Relaxed structures from a DFT study of Mg on Ga's site in GaAlAs2 (P-4m2)

They can include metastable forms and reference structures, such as a clean host or a free molecule. Learned potentials proposed many of the starting structures, and made any amorphous part.

A periodic cell (Al12As24Ga11Mg, charge -1), relaxed in r2SCAN:
48
Lattice="-4.0142 -8.0284 -5.6691 4.0142 -8.0284 5.6691 -8.0284 4.0142 5.6691" pbc="T T T"
Al -2.018 -10.071 -2.822
Al -6.004 -5.99 -2.828
Al -2.015 -5.975 -2.816
As -1.998 -8.022 -1.458
As -1.998 -12.074 -1.421
As -6.017 -8.025 -1.438
As -6.009 -3.996 -1.403
As -1.98 -3.981 -1.405
Ga -0.012 -12.058 0.022
Ga -3.997 -8.02 -0.027
Mg -12.035 -4.012 0.001
Ga -8.025 -4.003 -0.012
Ga -3.993 -4 0.001
Ga 0.01 -4.003 0.029
As -4.001 -10.022 1.389
As -0.015 -10.031 1.387
As -8.038 -6.02 1.418
As -4.018 -6.02 1.413
As -0.015 -6.03 1.398
As -8.04 -2.001 1.428
As -4.004 -1.999 1.428
As 0.011 -13.989 1.481
As 0.004 -2.066 1.481
Al -5.992 -10.048 2.816
Al -2.007 -10.036 2.826
Al 1.972 -10.026 2.817
Al -6.028 -6.026 2.83
Al -2.011 -6.026 2.832
Al 1.978 -6.045 2.821
Al -6.02 -1.996 2.829
Al -1.991 -2.035 2.849
As -5.951 -12.041 4.186
As -6.043 -8.038 4.236
As -2.035 -8.033 4.242
As 1.954 -8.04 4.186
As -6.021 -4.012 4.236
As -6.022 0.011 4.241
As -2.033 -4.033 4.265
Ga 0.001 -8.042 5.626
Ga -4.038 -8.029 5.664
Ga -8.038 -4.011 5.653
Ga -4.029 -4.032 5.693
Ga 0.002 -4.025 5.661
Ga -4.009 -0.002 5.662
As -4.02 -6.038 7.109
As 0.024 -6.046 7.066
As -4.016 -2.008 7.096
Al -1.969 -6.008 8.486

A periodic cell (Al24As48Ga23Mg, charge -1), relaxed in r2SCAN:
96
Lattice="8.0284 0 -11.3381 4.0142 12.0426 -5.6691 8.0284 4.0142 11.3381" pbc="T T T"
Al 10.053 10.007 -14.167
As 10.04 12.041 -12.775
As 14.04 12.037 -12.778
As 10.028 8.013 -12.746
Mg 8.027 -0.001 -11.337
Ga 8.028 4.023 -11.301
Ga 8.03 8.026 -11.336
Ga 12.045 8.021 -11.337
Ga 8.044 12.041 -11.343
Ga 12.039 12.041 -11.347
As 8.029 2.075 -9.861
As 8.024 6.042 -9.907
As 12.04 6.016 -9.908
As 8.04 10.029 -9.935
As 12.049 10.033 -9.919
As 16.047 14.031 -9.933
Al 6.038 2.033 -8.496
Al 10.02 2.032 -8.496
Al 6.023 6.035 -8.492
Al 10.031 6.027 -8.496
Al 10.038 10.047 -8.512
Al 14.055 10.037 -8.503
Al 6.048 10.054 -8.508
As 6.012 4.032 -7.079
As 10.051 4.027 -7.073
As 6.014 8.042 -7.086
As 10.028 8.044 -7.098
As 14.049 8.029 -7.09
As 6.093 12.042 -7.137
As 10.069 12.045 -7.085
As 14.07 12.047 -7.09
Ga 4.017 4.017 -5.667
Ga 8.028 4.02 -5.669
Ga 8.02 8.037 -5.669
Ga 12.031 8.038 -5.68
Ga 8.041 12.043 -5.695
Ga 12.067 12.043 -5.666
Ga 16.077 12.044 -5.663
Ga 12.044 4.024 -5.648
Ga 4.018 8.02 -5.635
As 4.024 2.013 -4.266
As 8.027 2.006 -4.252
As 12.035 6.046 -4.252
As 4.009 6.001 -4.239
As 8.018 6.027 -4.243
As 4.015 9.964 -4.194
As 8.023 10.041 -4.245
As 12.044 10.035 -4.243
As 16.058 10.031 -4.242
As 12.045 14.049 -4.242
As 16.064 14.055 -4.247
Al 2.034 1.988 -2.838
Al 6.021 2.002 -2.839
Al 10.034 2.01 -2.841
Al 2.008 6.009 -2.822
Al 6.014 6.015 -2.825
Al 10.028 6.022 -2.836
Al 14.028 6.011 -2.833
Al 6.005 10.005 -2.829
Al 10.03 10.032 -2.837
Al 14.05 10.03 -2.825
Al 14.059 14.049 -2.835
As 13.977 4.013 -1.476
As 1.994 4.002 -1.416
As 6.007 4.004 -1.417
As 10.007 4.014 -1.422
As 6.041 8.014 -1.399
As 10.039 8.025 -1.417
As 14.059 8.025 -1.414
As 10.033 12.043 -1.425
As 14.046 12.043 -1.418
Ga 3.998 4.005 0.004
Ga 8.011 4.01 0
Ga 12.032 4.013 -0.029
Ga 8.039 8.016 0.019
Ga 12.051 8.022 0.005
Ga 8.011 12.036 -0.02
Ga 12.037 12.046 0.007
As 4.009 2 1.426
As 8.035 6.01 1.437
As 12.051 6.013 1.423
As 8.032 10.036 1.423
As 12.045 10.034 1.427
As 12.044 14.049 1.433
Al 6.015 2.01 2.834
Al 6.02 6.017 2.841
Al 10.049 6.017 2.84
Al 10.037 10.042 2.842
Al 10.012 14.061 2.828
As 10.034 8.029 4.249
As 6.021 4.014 4.259
As 10.042 4.011 4.254
As 10.049 12.048 4.251
Ga 8.034 4.013 5.68
Ga 8.028 8.019 5.677
As 8.029 6.018 7.105

A periodic cell (Al12As24Ga11Mg, net moment 1 μB), relaxed in HSE06:
48
Lattice="-4.0142 -8.0284 -5.6691 4.0142 -8.0284 5.6691 -8.0284 4.0142 5.6691" pbc="T T T"
Al -2.009 -10.067 -2.823
Al -6.017 -5.991 -2.826
Al -2 -5.978 -2.819
As -2.004 -12.079 -1.418
As -6.019 -8.025 -1.429
As -1.999 -8.022 -1.449
As -6.007 -3.99 -1.396
As -1.982 -3.976 -1.403
Ga -0.009 -12.062 -0.004
Ga -3.998 -8.018 -0.031
Mg -12.037 -4.013 0.005
Ga -8.021 -4.005 -0.017
Ga -3.991 -3.999 -0.005
As -4.002 -10.023 1.39
As -0.013 -10.037 1.39
As -8.035 -6.018 1.424
As -4.018 -6.018 1.413
As -0.015 -6.027 1.402
As -8.034 -1.998 1.43
As -4.008 -1.997 1.429
As 0.009 -13.972 1.506
As 0 -2.081 1.503
Al -5.992 -10.053 2.809
Al -2.008 -10.038 2.816
Al 1.977 -10.024 2.807
Al -6.025 -6.026 2.824
Al -2.014 -6.024 2.825
Al 1.979 -6.048 2.812
Al -6.019 -1.997 2.825
Al -2.005 -2.034 2.851
As -5.955 -12.04 4.202
As -6.037 -8.04 4.236
As -2.037 -8.035 4.242
As 1.952 -8.04 4.199
As -6.019 -4.013 4.239
As -6.015 0.011 4.245
As -2.032 -4.038 4.271
Ga -0.006 -8.041 5.618
Ga -8.033 -4.012 5.642
Ga -4.036 -8.028 5.656
Ga -4.029 -4.03 5.687
Ga 0 -4.025 5.657
Ga -8.013 0.013 5.675
Ga -4.008 -0.002 5.664
As -4.018 -6.039 7.11
As 0.018 -6.046 7.072
As -4.017 -2.011 7.101
Al -1.973 -6.005 8.484

A periodic cell (Al12As24Ga11Mg, net moment 1 μB), relaxed in DD-RSH-CAM:
48
Lattice="-4.0142 -8.0284 -5.6691 4.0142 -8.0284 5.6691 -8.0284 4.0142 5.6691" pbc="T T T"
Mg -4.008 -8.029 -5.66
Al -2.007 -10.067 -2.823
Al -6.015 -5.992 -2.826
Al -2.002 -5.979 -2.819
As -1.996 -8.022 -1.456
As -2.006 -12.079 -1.426
As -6.022 -8.026 -1.437
As -6.005 -3.991 -1.403
As -1.984 -3.976 -1.411
Ga -0.01 -12.059 -0.007
Ga -8.022 -8.033 -0.001
Ga -3.999 -8.015 -0.033
Ga -8.023 -4.002 -0.019
Ga -3.991 -4.001 -0.001
As -4.002 -10.02 1.394
As -0.013 -10.039 1.4
As -8.035 -6.015 1.428
As -4.018 -6.02 1.423
As -0.015 -6.024 1.406
As -8.034 -2 1.44
As -4.007 -1.994 1.433
As 0.009 -13.969 1.509
As 0 -2.083 1.513
Al -5.99 -10.053 2.809
Al -2.01 -10.038 2.816
Al 1.979 -10.023 2.807
Al -6.027 -6.026 2.824
Al -2.012 -6.024 2.824
Al 1.978 -6.049 2.812
Al -6.017 -1.996 2.825
Al -2.006 -2.034 2.851
As -5.957 -12.04 4.194
As -6.035 -8.04 4.229
As -2.039 -8.035 4.234
As 1.954 -8.041 4.192
As -6.022 -4.013 4.231
As -6.013 0.011 4.238
As -2.03 -4.038 4.264
Ga -0.006 -8.038 5.616
Ga -8.033 -4.014 5.645
Ga -4.036 -8.03 5.66
Ga -4.029 -4.027 5.685
Ga 0 -4.027 5.661
Ga -8.014 0.016 5.673
As -4.018 -6.036 7.114
As 0.018 -6.048 7.082
As -4.016 -2.013 7.111
Al -1.975 -6.006 8.483

A periodic cell (Al12As24Ga11Mg, charge -1), relaxed in HSE06:
48
Lattice="-4.0142 -8.0284 -5.6691 4.0142 -8.0284 5.6691 -8.0284 4.0142 5.6691" pbc="T T T"
Al -2.018 -10.071 -2.822
Al -6.004 -5.99 -2.828
Al -2.015 -5.975 -2.816
As -1.998 -8.022 -1.458
As -1.998 -12.074 -1.421
As -6.017 -8.025 -1.438
As -6.009 -3.996 -1.403
As -1.98 -3.981 -1.405
Ga -0.012 -12.058 0.022
Ga -3.997 -8.02 -0.027
Mg -12.035 -4.012 0.001
Ga -8.025 -4.003 -0.012
Ga -3.993 -4 0.001
Ga 0.01 -4.003 0.029
As -4.001 -10.022 1.389
As -0.015 -10.031 1.387
As -8.038 -6.02 1.418
As -4.018 -6.02 1.413
As -0.015 -6.03 1.398
As -8.04 -2.001 1.428
As -4.004 -1.999 1.428
As 0.011 -13.989 1.481
As 0.004 -2.066 1.481
Al -5.992 -10.048 2.816
Al -2.007 -10.036 2.826
Al 1.972 -10.026 2.817
Al -6.028 -6.026 2.83
Al -2.011 -6.026 2.832
Al 1.978 -6.045 2.821
Al -6.02 -1.996 2.829
Al -1.991 -2.035 2.849
As -5.951 -12.041 4.186
As -6.043 -8.038 4.236
As -2.035 -8.033 4.242
As 1.954 -8.04 4.186
As -6.021 -4.012 4.236
As -6.022 0.011 4.241
As -2.033 -4.033 4.265
Ga 0.001 -8.042 5.626
Ga -4.038 -8.029 5.664
Ga -8.038 -4.011 5.653
Ga -4.029 -4.032 5.693
Ga 0.002 -4.025 5.661
Ga -4.009 -0.002 5.662
As -4.02 -6.038 7.109
As 0.024 -6.046 7.066
As -4.016 -2.008 7.096
Al -1.969 -6.008 8.486

A periodic cell (Al12As24Ga11Mg, atomic moments summing to 0.6 μB), relaxed in HSE06:
48
Lattice="-4.0142 -8.0284 -5.6691 4.0142 -8.0284 5.6691 -8.0284 4.0142 5.6691" pbc="T T T"
Al -2.009 -10.067 -2.823
Al -6.017 -5.991 -2.826
Al -2 -5.978 -2.819
As -2.004 -12.079 -1.418
As -6.019 -8.025 -1.429
As -1.999 -8.022 -1.449
As -6.007 -3.99 -1.396
As -1.982 -3.976 -1.403
Ga -0.009 -12.062 -0.004
Ga -3.998 -8.018 -0.031
Mg -12.037 -4.013 0.005
Ga -8.021 -4.005 -0.017
Ga -3.991 -3.999 -0.005
As -4.002 -10.023 1.39
As -0.013 -10.037 1.39
As -8.035 -6.018 1.424
As -4.018 -6.018 1.413
As -0.015 -6.027 1.402
As -8.034 -1.998 1.43
As -4.008 -1.997 1.429
As 0.009 -13.972 1.506
As 0 -2.081 1.503
Al -5.992 -10.053 2.809
Al -2.008 -10.038 2.816
Al 1.977 -10.024 2.807
Al -6.025 -6.026 2.824
Al -2.014 -6.024 2.825
Al 1.979 -6.048 2.812
Al -6.019 -1.997 2.825
Al -2.005 -2.034 2.851
As -5.955 -12.04 4.202
As -6.037 -8.04 4.236
As -2.037 -8.035 4.242
As 1.952 -8.04 4.199
As -6.019 -4.013 4.239
As -6.015 0.011 4.245
As -2.032 -4.038 4.271
Ga -0.006 -8.041 5.618
Ga -8.033 -4.012 5.642
Ga -4.036 -8.028 5.656
Ga -4.029 -4.03 5.687
Ga 0 -4.025 5.657
Ga -8.013 0.013 5.675
Ga -4.008 -0.002 5.664
As -4.018 -6.039 7.11
As 0.018 -6.046 7.072
As -4.017 -2.011 7.101
Al -1.973 -6.005 8.484

A periodic cell (Al12As24Ga11Mg, charge -1), relaxed in DD-RSH-CAM:
48
Lattice="-4.0142 -8.0284 -5.6691 4.0142 -8.0284 5.6691 -8.0284 4.0142 5.6691" pbc="T T T"
Al -2.026 -10.065 -2.825
Al -5.994 -5.993 -2.831
Al -2.022 -5.987 -2.824
As -2 -12.069 -1.431
As -6.022 -8.028 -1.444
As -2.005 -8.025 -1.449
As -6.014 -4.001 -1.413
As -1.992 -3.989 -1.428
Ga -0.003 -12.049 0.007
Ga -4.013 -8.026 -0.007
Ga -0.005 -8.027 -0.002
Ga -8.03 -4.007 -0.008
Ga -4.003 -4.009 -0.003
Ga -0.001 -4.003 0.006
As -4.002 -10.027 1.408
As -0.009 -10.035 1.399
As -8.037 -6.017 1.431
As -4.014 -6.019 1.426
As -0.01 -6.022 1.4
As -8.036 -2.004 1.437
As -4.007 -2.008 1.434
As 0.01 -13.987 1.472
As 0.004 -2.067 1.471
Al -5.997 -10.055 2.823
Al -2.002 -10.037 2.829
Al 1.982 -10.019 2.819
Al -6.026 -6.027 2.831
Al -2.003 -6.03 2.83
Al 1.98 -6.047 2.823
Al -6.02 -2 2.83
Al -1.986 -2.032 2.838
As -5.961 -12.042 4.19
As -6.029 -8.038 4.225
As -2.024 -8.034 4.239
As 1.946 -8.037 4.187
As -6.024 -4.015 4.229
As -2.017 -4.03 4.246
As -6.023 0.008 4.227
Ga -4.024 -8.03 5.668
Ga 0.002 -8.034 5.655
Mg 4.013 -8.026 5.669
Ga -4.016 -4.017 5.67
Ga 0.004 -4.023 5.67
Ga -4.017 0.003 5.667
As -4.014 -6.027 7.1
As 0.021 -6.038 7.089
As -4.015 -2.007 7.098
Al -1.978 -6.002 8.492

A periodic cell (Al12As24Ga11Mg, atomic moments summing to 0.6 μB), relaxed in DD-RSH-CAM:
48
Lattice="-4.0142 -8.0284 -5.6691 4.0142 -8.0284 5.6691 -8.0284 4.0142 5.6691" pbc="T T T"
Al -2.008 -10.061 -2.826
Al -6.012 -5.996 -2.827
Al -2.003 -5.992 -2.824
As -2.005 -12.075 -1.425
As -6.025 -8.028 -1.435
As -2.003 -8.026 -1.439
As -6.014 -3.994 -1.41
As -1.995 -3.981 -1.423
Ga -4.015 -8.025 -0.01
Ga -8.029 -4.009 -0.013
Ga -4.007 -4.01 -0.005
As -4.004 -10.028 1.406
As -0.009 -10.039 1.414
As -8.033 -6.017 1.431
As -4.017 -6.021 1.425
As -0.01 -6.022 1.414
As -8.031 -2.004 1.437
As -4.01 -2.006 1.435
As 0.008 -13.978 1.501
As 0.004 -2.076 1.496
Al -5.997 -10.054 2.813
Al -2.01 -10.035 2.823
Al -6.025 -6.026 2.824
Al -2.011 -6.029 2.824
Al 1.99 -6.045 2.811
Al -6.02 -2 2.825
Al -2 -2.027 2.84
As -5.96 -12.039 4.196
As -6.029 -8.039 4.227
As -2.026 -8.033 4.241
As 1.943 -8.035 4.194
As -6.024 -4.015 4.231
As -2.016 -4.034 4.247
As -6.022 0.01 4.23
Ga -8.031 -8.038 5.664
Ga -4.025 -8.033 5.663
Ga -0.002 -8.035 5.65
Ga -8.029 -4.015 5.662
Ga -4.015 -4.017 5.663
Ga -0.001 -4.023 5.668
Ga -8.027 0.009 5.664
Ga -4.018 0.003 5.666
As -4.009 -6.027 7.097
As 0.016 -6.039 7.091
As -4.011 -2.011 7.096
Al -6.034 -6.002 8.475
Al -1.981 -6 8.485
Mg -4.014 -4.013 11.323
